Relaxed point defects in V2Ti3Si3 (P63/mcm)

Each is one defect in a periodic cell, named by the atoms that it adds and removes. Nearby atoms may have rearranged, and its site needn't be the most stable one. Unless it was free, the lattice is the bulk crystal's, which may come from another functional.

One interstitial N atom (NSi18Ti18V12, net moment 0.3 μB), relaxed in r2SCAN with the lattice free:
49
Lattice="3.6565 -6.3333 -4.9225 -7.3131 0 -4.9225 0 0 -14.7674" pbc="T T T"
Ti -2.771 -4.804 -20.902
V -0.026 -4.259 -19.67
V -3.671 -2.155 -19.67
Ti 2.752 -4.82 -18.434
Si -2.205 -3.825 -18.441
Ti -5.546 -0.03 -18.434
V -0.014 -4.24 -17.209
V -3.661 -2.135 -17.209
Ti -2.78 -4.82 -15.983
Si 2.177 -3.825 -15.977
Si -4.396 -0.03 -15.977
Si -1.491 -2.587 -15.945
V -0.002 -4.259 -14.748
V -3.683 -2.134 -14.748
Ti 2.742 -4.804 -13.516
Si -2.194 -3.805 -13.55
Si 1.443 -2.554 -13.528
Ti -0.905 -1.572 -13.512
Ti -5.527 -0.03 -13.516
Si -2.929 -0.03 -13.528
V -0.024 -4.258 -12.286
V -3.671 -2.152 -12.286
Ti -2.802 -4.858 -11.085
Si -1.48 -2.568 -11.054
Ti 0.886 -1.589 -11.057
Ti -1.814 -0.03 -11.057
Si 2.185 -3.839 -11.045
Si -4.413 -0.03 -11.045
V -0.014 -4.238 -9.825
V -3.658 -2.134 -9.825
Ti 2.773 -4.858 -8.565
Si -2.213 -3.839 -8.605
Si 1.451 -2.568 -8.596
Ti -0.914 -1.589 -8.593
Ti -5.589 -0.03 -8.565
Si -2.945 -0.03 -8.596
V -0.004 -4.258 -7.364
V -3.681 -2.135 -7.364
Si 2.166 -3.805 -6.1
Si -1.471 -2.554 -6.123
Ti 0.877 -1.572 -6.138
Si -4.374 -0.03 -6.1
Ti -1.796 -0.03 -6.138
Si 1.463 -2.587 -3.705
Si -2.967 -0.03 -3.705
Ti -0.883 -1.535 -3.643
N -0.014 -0.03 -2.441
Ti 0.855 -1.535 -1.24
Ti -1.752 -0.03 -1.24
